Relaxed structures: Pm-3m K3AuO(110) on P-4m2 AlInAs2(100) [zincblende (110)]

2 cells of K3AuO(110) on 3 of AlInAs2(100), with [1-10] along [011]; the film is strained by −1.5% and −2.2% in the plane and +1.5% along its normal. The learned potential PET-MAD placed the film on the substrate, for up to three pairs of terminations. DFT then relaxed up to 6 Å on each side of the interface, with the rest of the substrate held and the rest of the film rigid, and the same atoms of each slab alone.

The interface (18 Al, 36 As, 12 Au, 18 In, 36 K and 12 O atoms), relaxed in r2SCAN+rVV10:
132
Lattice="4.1398 5.8982 0 -8.2796 5.8982 0 0 0 60.48" pbc="T T F"
As -2.072 4.077 6.671
As 2.068 4.076 6.671
As -2.072 9.975 6.671
In -4.142 5.458 7.325
In -0.002 5.458 7.325
In -4.142 11.356 7.325
As 0.001 1.599 8.917
Al -2.068 2.947 8.852
As -4.139 7.498 8.917
As 0.001 7.498 8.917
Al -6.208 8.846 8.852
Al -2.068 8.846 8.852
As -2.066 4.267 10.974
As 2.074 4.267 10.974
In -4.136 5.884 11.013
In 0.004 5.884 11.013
As -2.066 10.165 10.974
In -4.136 11.782 11.013
As 0 1.601 13.058
Al -2.07 2.949 13.058
Al 2.07 2.949 13.058
As -4.14 7.499 13.058
As 0 7.499 13.058
Al -2.07 8.847 13.058
In 0 0 15.128
As -2.07 4.297 15.128
As 2.07 4.297 15.128
In -4.14 5.898 15.128
In 0 5.898 15.128
As -2.07 10.195 15.128
As 0 1.601 17.198
Al -2.07 2.949 17.198
Al 2.07 2.949 17.198
As -4.14 7.499 17.198
As 0 7.499 17.198
Al -2.07 8.847 17.198
In 0 0 19.268
As -2.07 4.297 19.268
As 2.07 4.297 19.268
In -4.14 5.898 19.268
In 0 5.898 19.268
As -2.07 10.195 19.268
As 0 1.601 21.338
Al -2.07 2.949 21.338
Al 2.07 2.949 21.338
As -4.14 7.499 21.338
As 0 7.499 21.338
Al -2.07 8.847 21.338
In 0 0 23.408
As -2.07 4.297 23.408
As 2.07 4.297 23.408
In -4.14 5.898 23.408
In 0 5.898 23.408
As -2.07 10.195 23.408
Al -2.079 2.933 25.446
As -0.009 1.572 25.524
As -4.148 7.471 25.52
As -0.009 7.472 25.513
Al -6.214 8.831 25.453
Al -2.078 8.84 25.465
As -2.085 4.344 27.467
As 2.075 4.306 27.506
As -2.074 10.217 27.525
In -0.003 0.039 27.683
In 0.009 5.926 27.659
In -4.148 5.968 27.702
Al -2.108 2.528 29.057
Al -2.112 8.369 29.11
Al -6.218 8.419 29.151
As -0.04 1.511 29.917
As -0.025 7.362 29.889
As -4.173 7.359 29.993
K -6.546 5.273 32.133
K -2.43 2.027 32.608
K -3.042 5.785 33.162
K 1.045 2.811 33.304
O -5.457 6.799 33.73
O -1.32 3.873 33.81
Au -1.168 8.595 34.031
Au 3.095 5.489 34.134
K -0.159 5.537 35.415
K -4.288 8.406 35.423
K -6.312 5.52 35.749
K -2.185 2.687 35.877
K -1.286 8.328 37.444
K 2.862 5.375 37.461
O 0.796 6.872 37.497
O -3.342 9.806 37.5
Au 0.829 2.47 37.635
Au -3.321 5.441 37.661
K -2.304 2.445 39.355
K -6.444 5.394 39.355
K -0.235 5.394 39.355
K -4.374 8.343 39.355
K 0.8 2.444 41.216
O -1.27 3.919 41.216
K -3.339 5.394 41.216
Au 2.87 5.394 41.216
O -5.409 6.868 41.216
Au -1.27 8.343 41.216
K -2.304 2.445 43.077
K -6.444 5.394 43.077
K -0.235 5.394 43.077
K -4.374 8.343 43.077
Au 0.8 2.444 44.938
Au -3.339 5.394 44.938
K 2.87 5.394 44.938
O 0.8 6.868 44.938
K -1.27 8.343 44.938
O -3.339 9.817 44.938
K -2.304 2.445 46.799
K -6.444 5.394 46.799
K -0.235 5.394 46.799
K -4.374 8.343 46.799
K 0.8 2.444 48.66
O -1.27 3.919 48.66
K -3.339 5.394 48.66
Au 2.87 5.394 48.66
O -5.409 6.868 48.66
Au -1.27 8.343 48.66
K -0.128 5.546 50.317
K -4.268 8.495 50.317
K -2.245 2.532 50.66
K -6.385 5.481 50.66
Au 0.934 2.629 52.111
Au -3.206 5.578 52.111
O 0.737 6.783 52.416
O -3.403 9.732 52.416
K 3.104 5.728 52.526
K -1.035 8.677 52.526
K -0.407 5.148 53.792
K -4.547 8.097 53.792

The strained slab of Pm-3m K3AuO(110) alone (12 Au, 36 K and 12 O atoms), relaxed in r2SCAN+rVV10:
60
Lattice="4.1398 5.8982 0 -8.2796 5.8982 0 0 0 34.56" pbc="T T F"
K -2.506 2.172 6.616
K -6.647 5.123 6.61
K 1.042 2.792 7.786
K -3.102 5.736 7.787
O -1.346 3.817 7.934
O -5.488 6.766 7.932
Au 3.002 5.599 8.285
Au -1.141 8.55 8.282
K -0.182 5.485 9.675
K -4.321 8.426 9.678
K -2.191 2.615 10.041
K -6.338 5.56 10.035
Au 0.837 2.497 11.745
K 2.86 5.386 11.731
Au -3.305 5.451 11.741
O 0.787 6.856 11.668
K -1.276 8.34 11.736
O -3.353 9.803 11.669
K -2.308 2.443 13.545
K -6.448 5.392 13.545
K -0.238 5.392 13.545
K -4.378 8.341 13.545
K 0.796 2.443 15.406
O -1.273 3.917 15.406
K -3.343 5.392 15.406
Au 2.866 5.392 15.406
O -5.413 6.866 15.406
Au -1.273 8.341 15.406
K -2.308 2.443 17.267
K -6.448 5.392 17.267
K -0.238 5.392 17.267
K -4.378 8.341 17.267
Au 0.796 2.443 19.128
Au -3.343 5.392 19.128
K 2.866 5.392 19.128
O 0.797 6.866 19.128
K -1.273 8.341 19.128
O -3.343 9.815 19.128
K -2.308 2.443 20.989
K -6.448 5.392 20.989
K -0.238 5.392 20.989
K -4.378 8.341 20.989
K 0.796 2.443 22.85
O -1.273 3.917 22.85
K -3.343 5.392 22.85
Au 2.866 5.392 22.85
O -5.413 6.866 22.85
Au -1.273 8.341 22.85
K -0.132 5.544 24.507
K -4.272 8.493 24.507
K -2.249 2.53 24.85
K -6.389 5.479 24.85
Au 0.93 2.627 26.301
Au -3.21 5.577 26.301
O 0.733 6.781 26.606
O -3.407 9.73 26.606
K 3.101 5.726 26.716
K -1.039 8.675 26.716
K -0.411 5.146 27.982
K -4.551 8.095 27.982

The interface (18 Al, 36 As, 12 Au, 18 In, 36 K and 12 O atoms), relaxed in r2SCAN+rVV10:
132
Lattice="4.1398 5.8982 0 -8.2796 5.8982 0 0 0 60.48" pbc="T T F"
As -0.004 1.471 6.645
As -4.144 7.369 6.645
As -0.004 7.369 6.645
Al -2.074 2.555 7.388
Al -6.213 8.454 7.388
Al -2.074 8.454 7.388
In 0.002 0.035 8.877
In -4.138 5.933 8.877
In 0.002 5.933 8.877
As -2.07 4.321 9.056
As 2.07 4.321 9.056
As -2.069 10.219 9.056
As 0 1.577 11.042
As -4.14 7.475 11.042
As 0 7.475 11.042
Al -2.07 2.933 11.098
Al -6.21 8.831 11.098
Al -2.07 8.831 11.098
In 0 0 13.141
As -2.07 4.297 13.141
As 2.07 4.297 13.141
In -4.14 5.898 13.141
In 0 5.898 13.141
As -2.07 10.195 13.141
As 0 1.601 15.21
Al -2.07 2.949 15.21
Al 2.07 2.949 15.21
As -4.14 7.499 15.21
As 0 7.499 15.21
Al -2.07 8.847 15.21
In 0 0 17.28
As -2.07 4.297 17.28
As 2.07 4.297 17.28
In -4.14 5.898 17.28
In 0 5.898 17.28
As -2.07 10.195 17.28
As 0 1.601 19.35
Al -2.07 2.949 19.35
Al 2.07 2.949 19.35
As -4.14 7.499 19.35
As 0 7.499 19.35
Al -2.07 8.847 19.35
In 0 0 21.42
As -2.07 4.297 21.42
As 2.07 4.297 21.42
In -4.14 5.898 21.42
In 0 5.898 21.42
As -2.07 10.195 21.42
As 0 1.601 23.49
Al -2.07 2.949 23.49
Al 2.07 2.949 23.49
As -4.14 7.499 23.49
As 0 7.499 23.49
Al -2.07 8.847 23.49
In -0.002 5.878 25.529
In -4.142 11.781 25.542
As -2.079 4.282 25.562
As 2.067 4.269 25.586
In -4.153 5.893 25.555
As -2.08 10.169 25.581
As 0.005 1.595 27.64
As -0.008 7.539 27.588
Al -2.058 2.965 27.658
Al 2.065 2.969 27.709
As -4.154 7.493 27.669
Al -2.089 8.877 27.704
In -4.172 5.42 29.228
In -0.036 5.516 29.156
In -4.146 11.379 29.259
As -2.073 4.078 29.835
As 2.021 4.141 29.883
As -2.104 9.963 29.924
K -4.589 8.022 32.202
K -0.52 4.745 32.646
K -1.105 8.536 33.22
K 2.969 5.543 33.346
O 0.607 6.61 33.797
O -3.519 9.552 33.766
Au -3.376 5.446 34.05
Au 0.896 2.331 34.145
K -2.36 2.364 35.446
K -6.498 5.26 35.46
K -4.372 8.271 35.79
K -0.253 5.439 35.894
K 0.666 2.239 37.492
O -1.407 3.722 37.508
K -3.494 5.172 37.473
O -5.546 6.657 37.525
Au 2.763 5.227 37.652
Au -1.383 8.188 37.68
K -2.441 2.246 39.379
K -6.58 5.195 39.379
K -0.371 5.195 39.379
K -4.511 8.144 39.379
Au 0.664 2.246 41.24
Au -3.475 5.195 41.24
K 2.734 5.195 41.24
O 0.664 6.67 41.24
K -1.406 8.144 41.24
O -3.475 9.619 41.24
K -2.441 2.246 43.101
K -6.58 5.195 43.101
K -0.371 5.195 43.101
K -4.511 8.144 43.101
K 0.664 2.246 44.962
O -1.406 3.721 44.962
K -3.475 5.195 44.962
Au 2.734 5.195 44.962
O -5.545 6.67 44.962
Au -1.406 8.144 44.962
K -2.441 2.246 46.823
K -6.58 5.195 46.823
K -0.371 5.195 46.823
K -4.511 8.144 46.823
Au 0.664 2.246 48.684
Au -3.475 5.195 48.684
K 2.734 5.195 48.684
O 0.664 6.67 48.684
K -1.406 8.144 48.684
O -3.475 9.619 48.684
K -2.334 2.398 50.342
K -6.474 5.347 50.342
K -0.311 5.283 50.684
K -4.451 8.232 50.684
Au 2.868 5.38 52.136
Au -1.272 8.329 52.136
O -1.469 3.635 52.44
O -5.609 6.584 52.44
K 0.899 2.58 52.55
K -3.241 5.529 52.55
K -2.613 2.001 53.816
K -6.753 4.95 53.816
